Relaxed point defects in BaRh6SiAs3 (P-6m2)

Each is one defect in a periodic cell, named by the atoms that it adds and removes. Nearby atoms may have rearranged, and its site needn't be the most stable one. Unless it was free, the lattice is the bulk crystal's, which may come from another functional.

One interstitial H atom (As6Ba2HRh12Si2), relaxed in r2SCAN with the lattice free:
23
Lattice="-3.6145 -6.3377 -0.0001 7.2511 -0.0127 -0.0002 -0.0003 0.0005 7.6693" pbc="T T T"
Rh 3.655 -3.745 1.808
As -1.453 -5.124 1.898
As 1.546 -5.114 1.857
As 0.037 -2.492 1.904
Rh 2.28 -1.315 1.907
Rh 5.03 -1.332 1.868
Ba 3.64 -6.339 3.79
Rh 0.053 -5.935 3.79
Rh -1.443 -3.38 3.791
Rh 1.519 -3.393 3.791
Si 3.674 -2.128 3.791
As -1.453 -5.125 5.683
As 1.546 -5.114 5.723
As 0.037 -2.492 5.678
Rh 2.28 -1.315 5.674
Rh 5.03 -1.332 5.713
Rh 3.655 -3.745 5.773
Rh 0.041 -5.903 7.625
H 4.119 -3.876 7.627
Rh -1.424 -3.395 7.626
Rh 1.467 -3.346 7.625
Si 3.597 -1.975 7.625
Ba 0.036 -0.091 7.625
